Relaxed surfaces of GeSe2La2Ba (Pmma)

Miller indices refer to the conventional cell with roughly a = 6.3 Å, b = 6.3 Å, c = 19.1 Å. A slab's termination, or an adsorbate's site, needn't be the most stable one. Unless it was free, the lattice is the bulk crystal's, which may come from another functional.

A (001) slab with H2O added as an adsorbate (Ba4Ge4H2La8OSe8), relaxed in r2SCAN+rVV10 with the first 16 atoms held:
27
Lattice="6.2939 0 0 0 6.303 0 0 0 31.6259" pbc="T T F"
Ba 4.72 0 6.683
Ba 1.573 3.151 6.705
Se 1.573 0 6.78
Se 4.72 3.151 6.848
La 1.573 0 9.949
Se 4.72 0 9.903
La 4.72 3.151 9.913
Ge 1.573 3.151 9.975
Ge 1.573 0 13.018
La 1.573 3.151 12.981
Se 4.72 3.151 12.998
La 4.72 0 13.072
La 1.573 0 16.054
Ge 4.72 0 16.108
Se 1.573 3.151 16.128
La 4.72 3.151 16.145
Ge 4.717 3.15 19.147
Se 1.573 0.002 19.234
La 4.718 0.001 19.168
La 1.572 3.155 19.216
Se 1.571 3.165 22.258
Ba 4.717 3.148 22.404
Se 4.738 6.299 22.354
Ba 1.566 0.013 22.53
H 3.713 6.204 24.49
O 2.902 6.217 25.05
H 2.98 5.457 25.634
